Relaxed crystal structures

K2NaAg3(CN)6 (P-31m), relaxed in r2SCAN:
{"group": "P-31m", "cell": {"a": 6.888, "c": 8.683}, "sites": [["K", "2c", "1/3", "2/3", 0], ["Na", "1a", 0, 0, 0], ["Ag", "3g", 0.5, 0, 0.5], ["C", "6k", 0.3643, 0, 0.2907], ["N", "6k", 0.2948, 0, 0.1687]]}

NaAg(CN)2 (C2/m), relaxed in r2SCAN:
{"group": "C2/m", "cell": {"a": 6.244, "b": 3.647, "c": 9.115, "beta": 97.47}, "sites": [["Na", "2a", 0, 0, 0], ["Ag", "2d", 0, 0.5, 0.5], ["C", "4i", 0.4101, 0, 0.2772], ["N", "4i", 0.3615, 0, 0.1498]]}

Na2Ag(CN)3 (Cm), relaxed in r2SCAN:
{"group": "Cm", "cell": {"a": 6.308, "b": 3.696, "c": 13.308, "beta": 101.82}, "sites": [["Na", "2a", 0, 0, 0], ["Na", "2a", 0.1792, 0, 0.6847], ["Ag", "2a", 0.5874, 0, 0.3408], ["C", "2a", 0.4503, 0, 0.1883], ["C", "2a", 0.7267, 0, 0.493], ["C", "2a", 0.6128, 0, 0.8755], ["N", "2a", 0.3763, 0, 0.1009], ["N", "2a", 0.8025, 0, 0.5802], ["N", "2a", 0.5572, 0, 0.7864]]}

BaAg(CN)3 (P4/nmm), relaxed in r2SCAN:
{"group": "P4/nmm", "origin": 1, "cell": {"a": 4.558, "c": 14.609}, "sites": [["Ba", "2c", 0, 0.5, 0.3327], ["Ag", "2a", 0, 0, 0], ["C", "4f", 0, 0, 0.1395], ["N", "4f", 0, 0, 0.2189], ["C", "2c", 0, 0.5, 0.535], ["N", "2c", 0, 0.5, 0.6152]]}

AgAu(CN)2 (Immm), relaxed in r2SCAN:
{"group": "Immm", "cell": {"a": 3.44, "b": 5.783, "c": 10.322}, "sites": [["Au", "2a", 0, 0, 0], ["Ag", "2c", 0.5, 0.5, 0], ["C", "4i", 0, 0, 0.1911], ["N", "4i", 0, 0, 0.303]]}

NaCu(CN)2 (C2/m), relaxed in r2SCAN:
{"group": "C2/m", "cell": {"a": 6.218, "b": 3.665, "c": 8.529, "beta": 93.56}, "sites": [["Na", "2a", 0, 0, 0], ["Cu", "2d", 0, 0.5, 0.5], ["C", "4i", 0.4024, 0, 0.292], ["N", "4i", 0.3461, 0, 0.1594]]}

Na3Ag2Cu(CN)6 (C2/m), relaxed in r2SCAN:
{"group": "C2/m", "cell": {"a": 6.249, "b": 10.956, "c": 8.906, "beta": 95.76}, "sites": [["Na", "2a", 0, 0, 0], ["Na", "4g", 0, 0.3364, 0], ["Cu", "2d", 0, 0.5, 0.5], ["Ag", "4h", 0, 0.1705, 0.5], ["C", "4i", 0.4124, 0, 0.2955], ["N", "4i", 0.3613, 0, 0.1662], ["C", "8j", 0.4039, 0.3319, 0.2754], ["N", "8j", 0.3523, 0.3345, 0.1466]]}

Na3Ag2Cu(CN)6 (C2/m), relaxed in r2SCAN:
{"group": "C2/m", "cell": {"a": 6.242, "b": 3.652, "c": 26.749, "beta": 96.27}, "sites": [["Na", "2a", 0, 0, 0], ["Na", "4i", 0.9726, 0, 0.3398], ["Cu", "2d", 0, 0.5, 0.5], ["Ag", "4i", 0.4861, 0, 0.1699], ["C", "4i", 0.4018, 0, 0.0942], ["C", "4i", 0.5704, 0, 0.2455], ["C", "4i", 0.391, 0, 0.4333], ["N", "4i", 0.3572, 0, 0.0509], ["N", "4i", 0.6149, 0, 0.2888], ["N", "4i", 0.328, 0, 0.3907]]}

Na3Ag2Cu(CN)6 (C2/m), relaxed in r2SCAN:
{"group": "C2/m", "cell": {"a": 6.465, "b": 10.986, "c": 8.545, "beta": 93.18}, "sites": [["Na", "2a", 0, 0, 0], ["Na", "4g", 0, 0.3342, 0], ["Cu", "2d", 0, 0.5, 0.5], ["Ag", "4f", 0.25, 0.25, 0.5], ["C", "4i", 0.3975, 0, 0.2938], ["N", "4i", 0.3415, 0, 0.162], ["C", "8j", 0.8144, 0.19, 0.2817], ["N", "8j", 0.8451, 0.1627, 0.1536]]}
